Relaxed structures from a DFT study of Cu at the coincidence interface of Ru(0001) with N-terminated WC-type TaN(0001)

They can include metastable forms and reference structures, such as a clean host or a free molecule. Learned potentials proposed many of the starting structures, and made any amorphous part.

A periodic cell (CuN52Ru95Ta39), relaxed in r2SCAN with the first 42 atoms held:
187
Lattice="10.8172 0 0 -5.4086 9.368 0 -5.4086 3.1227 22.3276" pbc="T T T"
Ta 5.382 3.135 19.034
Ta -2.513 3.827 19.01
Ta 0.411 4.533 19.034
Ta 3.305 5.283 19.022
Ta -4.585 6.02 19.01
Ta -1.65 6.718 19.01
Ta 1.244 7.453 19.029
Ta -6.669 8.159 19.029
Ta -3.723 8.896 19.034
Ta -0.824 9.621 19.022
Ta -8.732 10.321 19.029
Ta -5.82 11.028 19.022
Ta -2.916 11.767 19.061
N -2.916 5.522 20.111
N -0.888 3.342 20.158
N -5.817 4.856 20.158
N -0.02 6.228 20.165
N -4.975 7.676 20.165
N -2.042 8.367 20.158
N -9.161 12.029 20.165
N 2.049 4.13 20.273
N 2.893 6.957 20.268
N 0.831 9.142 20.268
N -7.063 9.834 20.268
N -4.194 10.517 20.273
N -1.194 11.285 20.273
Ru 2.553 5.537 21.945
Ru -0.228 10.146 21.945
Ru -5.663 10.25 21.945
Ru 3.923 3.107 22.012
Ru 1.165 3.283 22.012
Ru -6.988 7.843 22.005
Ru 1.131 7.888 22.005
Ru -8.298 10.202 22.005
Ru -3.017 10.175 22.012
Ru -4.207 3.129 22.051
Ru -1.509 3.239 22.06
Ru -5.596 5.445 22.06
Ru -2.916 5.522 22.095
Ru -0.198 5.599 22.051
Ru -4.342 7.836 22.051
Ru -1.642 7.881 22.06
Ru -2.914 5.528 1.736
Ru -0.217 0.835 1.791
Ru 2.489 0.843 1.803
Ru 5.211 0.841 1.793
Ru 7.918 0.839 1.754
Ru -1.557 3.188 1.754
Ru 1.147 3.192 1.801
Ru 3.852 3.179 1.801
Ru 6.574 3.176 1.759
Ru 2.494 5.539 1.789
Ru 5.201 5.524 1.764
Ru -0.212 5.554 1.761
Ru -4.285 7.853 1.76
Ru -1.566 7.871 1.757
Ru 1.144 7.883 1.756
Ru 3.836 7.859 1.751
Ru -0.198 2.408 3.901
Ru 2.499 2.411 3.931
Ru 5.202 2.413 3.921
Ru 7.917 2.406 3.887
Ru 3.846 4.748 3.909
Ru 6.555 4.749 3.873
Ru -1.553 4.755 3.868
Ru 1.146 4.752 3.905
Ru -2.916 7.096 3.883
Ru -0.205 7.106 3.89
Ru 2.493 7.095 3.922
Ru 5.193 7.088 3.894
Ru -4.261 9.436 3.909
Ru -1.559 9.446 3.909
Ru 1.151 9.444 3.911
Ru 3.854 9.428 3.907
Ru 7.914 0.853 6.048
Ru -1.552 3.204 6.04
Ru 6.564 3.2 6.045
Ru -2.906 5.54 6.023
Ru -0.205 5.552 6.041
Ru -4.264 7.879 6.045
Ru -1.558 7.882 6.047
Ru -0.208 0.854 6.061
Ru 2.499 0.852 6.069
Ru 5.213 0.862 6.07
Ru 1.148 3.208 6.067
Ru 3.861 3.198 6.072
Ru 5.209 5.541 6.064
Ru 2.503 5.55 6.064
Ru 1.154 7.889 6.058
Ru 3.854 7.885 6.05
Ru -1.545 4.771 8.142
Ru -0.199 2.418 8.181
Ru 2.508 2.428 8.198
Ru 5.213 2.426 8.215
Ru 7.916 2.419 8.156
Ru 1.16 4.783 8.183
Ru 3.857 4.783 8.178
Ru 6.56 4.765 8.151
Ru -2.916 7.102 8.152
Ru -0.194 7.118 8.158
Ru 2.514 7.11 8.209
Ru 5.191 7.093 8.194
Ru 3.861 9.448 8.191
Ru -4.266 9.458 8.188
Ru -1.542 9.453 8.189
Ru 1.155 9.455 8.195
Ru 6.667 3.131 10.236
Ru -1.477 3.261 10.223
Ru 1.206 3.29 10.226
Ru -2.885 5.539 10.198
Ru -0.193 5.641 10.207
Ru -4.301 7.873 10.239
Ru -1.641 7.918 10.222
Ru -2.971 10.246 10.214
Ru 3.864 3.129 10.274
Cu 5.241 5.451 10.297
Ru 1.098 7.925 10.277
Ru 3.853 7.886 10.322
Ru -0.248 10.223 10.344
Ru -5.578 10.286 10.34
Ru 2.568 10.269 10.258
Ru 2.525 5.529 10.355
N 4.183 1.916 12.018
N 2.04 4.099 12.017
N 2.899 6.929 11.975
N 0.804 9.12 11.993
N -7.071 9.822 11.969
N -4.187 10.528 12.019
N 7.016 2.654 12.125
N -0.89 3.341 12.129
N 4.995 4.807 12.098
N -0.023 6.173 12.123
N -4.98 7.665 12.093
N -2.061 8.347 12.125
N -2.926 5.512 12.158
Ta 2.486 2.386 13.223
Ta 3.313 5.265 13.243
Ta 1.243 7.435 13.233
Ta -6.676 8.148 13.24
Ta -3.747 8.884 13.246
Ta 2.072 10.3 13.235
Ta -5.833 11.014 13.25
Ta 5.372 3.117 13.271
Ta -2.525 3.813 13.257
Ta 0.409 4.521 13.269
Ta -4.603 5.995 13.255
Ta -1.656 6.702 13.265
Ta -0.835 9.601 13.25
N -3.761 2.625 14.743
N -0.842 3.331 14.746
N 2.068 4.059 14.728
N 4.968 4.8 14.743
N 0 6.229 14.741
N 2.897 6.953 14.709
N -5.007 7.68 14.732
N -2.076 8.404 14.742
N 0.829 9.118 14.711
N -7.081 9.828 14.709
N -4.164 10.553 14.724
N -1.264 11.282 14.73
N -2.922 5.511 14.755
Ta 2.488 2.39 16.142
Ta 5.394 3.114 16.145
Ta -2.506 3.827 16.138
Ta 0.409 4.545 16.144
Ta 3.314 5.273 16.137
Ta -4.588 5.999 16.135
Ta -1.667 6.717 16.138
Ta 1.241 7.436 16.134
Ta -6.666 8.156 16.134
Ta -3.748 8.88 16.138
Ta -0.838 9.603 16.137
Ta 2.073 10.317 16.134
Ta -5.83 11.033 16.138
N -3.754 2.629 17.539
N -0.836 3.336 17.536
N 4.968 4.804 17.536
N -2.92 5.517 17.52
N 0 6.238 17.539
N -5.002 7.684 17.537
N -2.073 8.411 17.535
N 2.068 4.065 17.56
N 2.896 6.959 17.555
N 0.832 9.127 17.555
N -7.075 9.831 17.555
N -4.155 10.559 17.559
N -1.261 11.291 17.56

A periodic cell (CuN52Ru95Ta39), relaxed in r2SCAN with the first 42 atoms held:
187
Lattice="10.8172 0 0 -5.4086 9.368 0 -5.4086 3.1227 22.3276" pbc="T T T"
Ta 5.382 3.135 19.034
Ta -2.513 3.827 19.01
Ta 0.411 4.533 19.034
Ta 3.305 5.283 19.022
Ta -4.585 6.02 19.01
Ta -1.65 6.718 19.01
Ta 1.244 7.453 19.029
Ta -6.669 8.159 19.029
Ta -3.723 8.896 19.034
Ta -0.824 9.621 19.022
Ta -8.732 10.321 19.029
Ta -5.82 11.028 19.022
Ta -2.916 11.767 19.061
N -2.916 5.522 20.111
N -0.888 3.342 20.158
N -5.817 4.856 20.158
N -0.02 6.228 20.165
N -4.975 7.676 20.165
N -2.042 8.367 20.158
N -9.161 12.029 20.165
N 2.049 4.13 20.273
N 2.893 6.957 20.268
N 0.831 9.142 20.268
N -7.063 9.834 20.268
N -4.194 10.517 20.273
N -1.194 11.285 20.273
Ru 2.553 5.537 21.945
Ru -0.228 10.146 21.945
Ru -5.663 10.25 21.945
Ru 3.923 3.107 22.012
Ru 1.165 3.283 22.012
Ru -6.988 7.843 22.005
Ru 1.131 7.888 22.005
Ru -8.298 10.202 22.005
Ru -3.017 10.175 22.012
Ru -4.207 3.129 22.051
Ru -1.509 3.239 22.06
Ru -5.596 5.445 22.06
Ru -2.916 5.522 22.095
Ru -0.198 5.599 22.051
Ru -4.342 7.836 22.051
Ru -1.642 7.881 22.06
Ru -2.917 5.522 1.746
Ru -0.222 0.83 1.792
Ru 2.485 0.838 1.802
Ru 5.207 0.834 1.792
Ru 7.913 0.834 1.757
Ru -1.563 3.181 1.753
Ru 1.144 3.186 1.802
Ru 3.847 3.174 1.802
Ru 6.573 3.17 1.759
Ru -0.216 5.548 1.76
Ru 2.489 5.534 1.792
Ru 5.196 5.52 1.753
Ru -4.29 7.848 1.759
Ru -1.567 7.866 1.753
Ru 1.136 7.877 1.756
Ru 3.834 7.855 1.756
Ru -0.207 2.397 3.905
Ru 2.49 2.398 3.93
Ru 5.195 2.398 3.908
Ru 7.908 2.395 3.902
Ru -1.562 4.742 3.872
Ru 1.138 4.74 3.908
Ru 3.837 4.735 3.906
Ru 6.546 4.737 3.872
Ru -2.922 7.086 3.872
Ru -0.215 7.093 3.902
Ru 2.483 7.085 3.913
Ru 5.186 7.077 3.902
Ru -4.27 9.425 3.908
Ru -1.567 9.433 3.905
Ru 1.144 9.43 3.913
Ru 3.845 9.418 3.913
Ru -1.567 3.184 6.042
Ru 6.551 3.181 6.043
Ru -2.92 5.523 6.036
Ru -0.217 5.526 6.043
Ru 5.196 5.521 6.042
Ru -4.274 7.86 6.043
Ru -1.57 7.863 6.042
Ru 1.135 3.189 6.068
Ru 3.849 3.178 6.068
Ru 2.488 5.533 6.063
Ru 1.138 7.867 6.058
Ru 3.839 7.864 6.058
Ru -5.633 10.201 6.063
Ru -2.925 10.2 6.068
Ru -0.206 10.202 6.063
Ru 2.491 10.204 6.058
Ru -1.582 4.748 8.147
Ru 6.558 4.75 8.147
Ru -2.919 7.068 8.147
Ru -0.218 2.392 8.182
Ru 2.488 2.399 8.194
Ru 5.198 2.385 8.189
Ru 7.896 2.399 8.175
Ru 3.835 4.747 8.183
Ru 1.145 4.753 8.191
Ru -0.216 7.082 8.173
Ru 2.488 7.09 8.206
Ru 5.193 7.084 8.174
Ru -4.287 9.428 8.19
Ru -1.56 9.427 8.182
Ru 1.142 9.423 8.207
Ru 3.836 9.422 8.206
Ru 3.878 3.11 10.225
Ru 6.587 3.134 10.239
Ru -1.481 3.228 10.23
Ru 1.179 3.249 10.228
Ru 5.191 5.422 10.229
Ru -0.197 5.583 10.238
Ru -4.333 7.849 10.238
Ru -1.652 7.916 10.229
Ru -3 10.209 10.227
Cu -2.92 5.523 10.278
Ru 2.519 5.482 10.321
Ru 3.856 7.802 10.296
Ru 1.075 7.883 10.294
Ru -0.269 10.2 10.321
Ru -5.605 10.252 10.32
Ru 2.536 10.251 10.296
N 4.187 1.926 12.019
N 2.053 4.102 12.019
N 2.91 6.95 11.987
N 0.816 9.129 11.986
N -7.067 9.853 11.986
N -4.172 10.536 12.019
N 7.04 2.657 12.107
N -0.898 3.346 12.124
N 5.007 4.86 12.124
N -0.007 6.208 12.107
N -4.965 7.697 12.107
N -2.041 8.356 12.124
N -2.918 5.521 12.161
Ta 2.492 2.399 13.225
Ta 3.306 5.28 13.247
Ta 1.251 7.45 13.237
Ta -6.671 8.166 13.237
Ta -0.829 9.621 13.247
Ta 2.079 10.315 13.237
Ta -5.819 11.031 13.247
Ta 5.386 3.132 13.255
Ta -2.52 3.837 13.266
Ta 0.409 4.538 13.256
Ta -4.574 6.019 13.265
Ta -1.657 6.705 13.267
Ta -3.729 8.894 13.254
N -3.756 2.634 14.738
N -0.836 3.343 14.745
N 2.071 4.072 14.725
N 4.973 4.809 14.744
N 0.004 6.238 14.738
N 2.902 6.964 14.71
N -4.998 7.692 14.738
N -2.07 8.413 14.744
N 0.832 9.129 14.71
N -7.075 9.839 14.71
N -4.156 10.566 14.725
N -1.257 11.294 14.725
N -2.917 5.521 14.763
Ta 2.492 2.399 16.142
Ta 5.397 3.122 16.14
Ta -2.502 3.834 16.14
Ta 0.413 4.553 16.141
Ta 3.318 5.281 16.137
Ta -4.586 6.006 16.139
Ta -1.663 6.724 16.14
Ta 1.244 7.444 16.135
Ta -6.662 8.164 16.134
Ta -3.743 8.889 16.14
Ta -0.833 9.611 16.137
Ta 2.076 10.325 16.135
Ta -5.826 11.041 16.137
N -3.752 2.633 17.538
N -0.832 3.34 17.536
N 4.97 4.807 17.535
N -2.917 5.521 17.522
N 0.003 6.242 17.538
N -5 7.689 17.538
N -2.07 8.417 17.535
N 2.07 4.071 17.56
N 2.898 6.964 17.555
N 0.834 9.133 17.555
N -7.073 9.836 17.555
N -4.153 10.565 17.56
N -1.257 11.297 17.559

A periodic cell (CuN52Ru95Ta39), relaxed in r2SCAN with the first 42 atoms held:
187
Lattice="10.8172 0 0 -5.4086 9.368 0 -5.4086 3.1227 22.3276" pbc="T T T"
Ta 5.382 3.135 19.034
Ta -2.513 3.827 19.01
Ta 0.411 4.533 19.034
Ta 3.305 5.283 19.022
Ta -4.585 6.02 19.01
Ta -1.65 6.718 19.01
Ta 1.244 7.453 19.029
Ta -6.669 8.159 19.029
Ta -3.723 8.896 19.034
Ta -0.824 9.621 19.022
Ta -8.732 10.321 19.029
Ta -5.82 11.028 19.022
Ta -2.916 11.767 19.061
N -2.916 5.522 20.111
N -0.888 3.342 20.158
N -5.817 4.856 20.158
N -0.02 6.228 20.165
N -4.975 7.676 20.165
N -2.042 8.367 20.158
N -9.161 12.029 20.165
N 2.049 4.13 20.273
N 2.893 6.957 20.268
N 0.831 9.142 20.268
N -7.063 9.834 20.268
N -4.194 10.517 20.273
N -1.194 11.285 20.273
Ru 2.553 5.537 21.945
Ru -0.228 10.146 21.945
Ru -5.663 10.25 21.945
Ru 3.923 3.107 22.012
Ru 1.165 3.283 22.012
Ru -6.988 7.843 22.005
Ru 1.131 7.888 22.005
Ru -8.298 10.202 22.005
Ru -3.017 10.175 22.012
Ru -4.207 3.129 22.051
Ru -1.509 3.239 22.06
Ru -5.596 5.445 22.06
Ru -2.916 5.522 22.095
Ru -0.198 5.599 22.051
Ru -4.342 7.836 22.051
Ru -1.642 7.881 22.06
Ru -2.917 5.525 1.737
Ru -0.222 0.834 1.791
Ru 2.486 0.841 1.8
Ru 5.208 0.838 1.79
Ru 7.917 0.835 1.755
Ru -1.56 3.186 1.759
Ru 1.145 3.191 1.8
Ru 3.848 3.177 1.802
Ru 6.572 3.174 1.76
Ru 2.489 5.537 1.789
Ru 5.197 5.521 1.754
Ru -0.214 5.551 1.761
Ru -4.29 7.853 1.766
Ru -1.568 7.87 1.754
Ru 1.139 7.883 1.759
Ru 3.833 7.86 1.756
Ru -0.202 2.406 3.901
Ru 2.492 2.407 3.933
Ru 5.196 2.407 3.909
Ru 7.908 2.402 3.888
Ru -1.56 4.749 3.869
Ru 1.14 4.748 3.907
Ru 3.838 4.741 3.908
Ru 6.548 4.743 3.87
Ru -2.923 7.095 3.87
Ru -0.211 7.104 3.885
Ru 2.485 7.091 3.91
Ru 5.186 7.08 3.884
Ru -4.266 9.434 3.906
Ru -1.566 9.441 3.906
Ru 1.145 9.441 3.909
Ru 3.847 9.425 3.921
Ru -0.226 0.843 6.027
Ru 7.913 0.842 6.025
Ru -1.563 3.196 6.048
Ru 6.557 3.194 6.049
Ru -2.919 5.534 6.018
Ru -0.216 5.543 6.037
Ru 5.198 5.533 6.047
Ru -4.278 7.871 6.049
Ru -1.57 7.877 6.036
Ru 3.831 7.885 6.026
Ru 5.201 0.849 6.067
Ru 1.136 3.203 6.07
Ru 3.851 3.192 6.069
Ru 2.488 5.545 6.066
Ru 1.14 7.882 6.058
Ru -2.923 10.212 6.069
Ru -1.566 4.767 8.14
Ru 6.551 4.758 8.145
Ru -2.924 7.096 8.142
Ru -0.219 2.401 8.182
Ru 2.492 2.422 8.193
Ru 5.2 2.406 8.196
Ru 7.911 2.401 8.167
Ru 1.143 4.773 8.193
Ru 3.838 4.759 8.194
Ru -0.214 7.108 8.157
Ru 2.487 7.112 8.206
Ru 5.175 7.109 8.169
Ru -4.299 9.437 8.185
Ru -1.562 9.443 8.187
Ru 1.151 9.443 8.205
Cu 3.845 9.441 8.212
Ru 3.874 3.125 10.235
Ru 6.627 3.158 10.218
Ru -1.488 3.261 10.216
Ru 1.179 3.265 10.226
Ru 5.215 5.446 10.232
Ru -2.916 5.539 10.191
Ru -0.221 5.631 10.22
Ru -4.34 7.837 10.221
Ru -1.66 7.918 10.223
Ru -2.994 10.23 10.204
Ru 2.516 5.498 10.321
Ru 3.831 7.832 10.345
Ru 1.072 7.91 10.274
Ru -0.279 10.217 10.33
Ru 2.536 10.263 10.337
Ru -5.585 10.287 10.41
N 4.193 1.916 12.018
N 2.06 4.091 12.014
N 2.947 6.936 11.992
N 0.827 9.121 11.986
N -7.054 9.824 11.959
N -4.203 10.527 12.011
N 7.033 2.664 12.11
N -0.882 3.343 12.125
N 5.007 4.839 12.121
N -0.008 6.183 12.118
N -4.954 7.688 12.115
N -2.047 8.353 12.129
N -2.914 5.517 12.163
Ta 2.495 2.389 13.218
Ta 1.257 7.441 13.232
Ta -0.822 9.606 13.249
Ta 2.088 10.307 13.236
Ta 5.384 3.116 13.26
Ta -2.51 3.816 13.259
Ta 0.422 4.527 13.264
Ta 3.312 5.273 13.254
Ta -4.582 6.013 13.263
Ta -1.644 6.706 13.266
Ta -6.661 8.155 13.253
Ta -3.731 8.892 13.258
Ta -5.824 11.027 13.262
N -3.752 2.626 14.737
N -0.835 3.336 14.746
N 2.073 4.063 14.728
N 4.975 4.803 14.744
N 0.008 6.234 14.739
N 2.905 6.958 14.714
N -4.995 7.686 14.74
N -2.066 8.407 14.744
N 0.837 9.122 14.709
N -7.076 9.833 14.714
N -4.154 10.56 14.726
N -1.255 11.286 14.725
N -2.914 5.516 14.756
Ta 2.494 2.393 16.141
Ta 5.399 3.117 16.141
Ta -2.501 3.83 16.138
Ta 0.415 4.549 16.143
Ta 3.32 5.275 16.138
Ta -4.583 6.001 16.139
Ta -1.661 6.72 16.139
Ta 1.247 7.439 16.134
Ta -6.661 8.159 16.139
Ta -3.741 8.885 16.142
Ta -0.831 9.606 16.137
Ta 2.078 10.32 16.136
Ta -5.824 11.036 16.141
N -3.751 2.631 17.538
N -0.833 3.338 17.536
N 4.971 4.804 17.535
N -2.915 5.518 17.521
N 0.004 6.24 17.539
N -4.998 7.686 17.539
N -2.068 8.413 17.535
N 2.071 4.067 17.56
N 2.899 6.961 17.556
N 0.835 9.13 17.555
N -7.072 9.834 17.557
N -4.151 10.562 17.56
N -1.256 11.293 17.559

A slab (CuN52Ru95Ta39), relaxed in r2SCAN with the first 42 atoms held:
187
Lattice="10.8172 0 0 -5.4086 9.368 0 0 0 33.39" pbc="T T F"
Ta 4.583 0.255 13.347
Ta -0.413 1.661 13.347
Ta 8.302 3.828 13.335
Ta 3.303 5.285 13.347
Ta 6.23 6.021 13.335
Ta -1.652 6.719 13.335
Ta 7.492 0.954 13.354
Ta 2.491 2.4 13.387
Ta 5.381 3.136 13.359
Ta 0.409 4.535 13.359
Ta 1.243 7.454 13.354
Ta 4.147 8.16 13.354
Ta -3.725 8.898 13.359
N -2.918 5.523 14.436
N 7.064 2.662 14.49
N -0.89 3.343 14.483
N 4.998 4.857 14.483
N -0.022 6.229 14.49
N 5.84 7.677 14.49
N -2.044 8.369 14.483
N 9.161 0.468 14.593
N 1.214 1.15 14.598
N 4.213 1.919 14.598
N 2.047 4.132 14.598
N 2.891 6.958 14.593
N 0.83 9.143 14.593
Ru 2.39 0.808 16.337
Ru 5.179 0.779 16.27
Ru 7.926 0.835 16.33
Ru -0.256 0.883 16.27
Ru 3.921 3.108 16.337
Ru 1.163 3.284 16.337
Ru 2.551 5.538 16.27
Ru 3.827 7.844 16.33
Ru 1.129 7.889 16.33
Ru 6.608 3.131 16.376
Ru -1.511 3.24 16.385
Ru 5.219 5.446 16.385
Ru -2.918 5.523 16.42
Ru -0.2 5.601 16.376
Ru -4.344 7.837 16.376
Ru -1.644 7.882 16.385
N 9.145 0.488 6.509
N 1.241 1.208 6.514
N 4.154 1.928 6.514
N 7.065 2.648 6.506
N -0.841 3.37 6.506
N 2.074 4.09 6.514
N 4.987 4.812 6.506
N -2.919 5.531 6.498
N -0.006 6.25 6.506
N 2.907 6.973 6.51
N 5.818 7.695 6.506
N -2.087 8.412 6.506
N 0.825 9.133 6.509
Ta 4.567 0.24 7.511
Ta 7.479 0.962 7.508
Ta -0.422 1.685 7.511
Ta 2.49 2.402 7.522
Ta 5.399 3.123 7.511
Ta 8.312 3.844 7.5
Ta 0.411 4.561 7.511
Ta 3.324 5.283 7.511
Ta 6.235 6.008 7.501
Ta -1.67 6.725 7.5
Ta 1.243 7.444 7.508
Ta 4.155 8.17 7.508
Ta -3.749 8.891 7.511
N 9.148 0.476 9.092
N 1.248 1.2 9.099
N 4.152 1.922 9.099
N 7.063 2.636 9.088
N -0.834 3.356 9.089
N 2.074 4.076 9.099
N 4.981 4.8 9.089
N -2.918 5.522 9.081
N 0 6.241 9.088
N 2.905 6.964 9.092
N 5.819 7.689 9.088
N -2.083 8.41 9.089
N 0.828 9.126 9.092
Ta 4.573 0.242 10.469
Ta 7.484 0.959 10.467
Ta -0.419 1.676 10.469
Ta 2.491 2.4 10.485
Ta 5.4 3.123 10.469
Ta 8.315 3.838 10.456
Ta 0.411 4.558 10.469
Ta 3.319 5.282 10.469
Ta 6.233 6.005 10.456
Ta -1.667 6.724 10.456
Ta 1.243 7.445 10.467
Ta 4.155 8.164 10.467
Ta -3.746 8.887 10.469
N -2.918 5.522 11.846
N 9.152 0.469 11.89
N 1.253 1.197 11.896
N 4.152 1.93 11.895
N 7.067 2.638 11.869
N -0.836 3.344 11.866
N 2.068 4.074 11.896
N 4.972 4.809 11.866
N -0.003 6.244 11.869
N 2.897 6.965 11.89
N 5.817 7.686 11.869
N -2.072 8.415 11.866
N 0.832 9.134 11.89
Ru 1.137 1.635 18.4
Ru 3.829 1.61 18.4
Ru 6.527 1.604 18.411
Ru 9.247 1.621 18.406
Ru -0.202 3.96 18.437
Ru 2.502 3.955 18.414
Ru 5.185 3.954 18.438
Ru 1.161 6.295 18.41
Ru 3.847 6.305 18.404
Ru -0.214 8.642 18.406
Ru 2.49 8.646 18.39
Ru -2.922 8.661 18.442
Ru 5.19 8.671 18.41
Ru 7.892 3.962 18.452
Ru -1.561 6.298 18.454
Ru 6.548 6.31 18.453
Ru -0.217 0.848 20.541
Ru 5.187 0.831 20.541
Ru 7.896 0.841 20.529
Ru 2.5 5.519 20.54
Ru 1.137 7.862 20.529
Ru 3.845 7.867 20.53
Ru 2.481 0.844 20.577
Ru -1.568 3.187 20.557
Ru 1.145 3.186 20.564
Ru 3.843 3.172 20.564
Ru 6.551 3.176 20.558
Ru -2.919 5.524 20.573
Ru -0.21 5.529 20.57
Ru 5.199 5.52 20.569
Ru -4.277 7.866 20.559
Ru -1.571 7.862 20.559
Ru 1.132 1.62 22.71
Ru 3.845 1.621 22.71
Ru 6.543 1.619 22.709
Ru 9.251 1.619 22.704
Ru -0.215 3.96 22.704
Ru 2.489 3.964 22.711
Ru 5.193 3.961 22.704
Ru 7.897 3.96 22.706
Ru -1.563 6.304 22.715
Ru 1.14 6.311 22.704
Ru 3.836 6.31 22.7
Ru 6.542 6.306 22.713
Ru -0.212 8.649 22.701
Ru 2.488 8.645 22.695
Ru 5.189 8.648 22.703
Ru -2.921 8.651 22.709
Ru -0.223 0.834 24.84
Ru 2.487 0.845 24.841
Ru 5.195 0.835 24.841
Ru 7.896 0.839 24.825
Ru -1.576 3.181 24.843
Ru 1.156 3.192 24.816
Ru 3.82 3.192 24.814
Ru 6.55 3.182 24.843
Ru -2.923 5.527 24.84
Ru -0.213 5.522 24.841
Ru 2.486 5.505 24.809
Ru 5.187 5.522 24.839
Ru -4.273 7.866 24.837
Ru -1.57 7.867 24.837
Ru 1.132 7.874 24.84
Ru 3.841 7.873 24.84
Ru 1.123 1.623 26.879
Ru 3.85 1.623 26.879
Ru 6.556 1.615 26.882
Ru 9.236 1.613 26.884
Ru -0.22 3.952 26.875
Ru 5.198 3.95 26.875
Ru 7.897 3.964 26.879
Ru -1.579 6.312 26.883
Ru 1.144 6.319 26.876
Ru 3.829 6.319 26.875
Ru 6.552 6.312 26.885
Ru -2.924 8.637 26.886
Ru -0.217 8.648 26.881
Ru 5.193 8.647 26.88
Ru 2.489 8.661 26.881
Cu 2.489 3.966 26.985
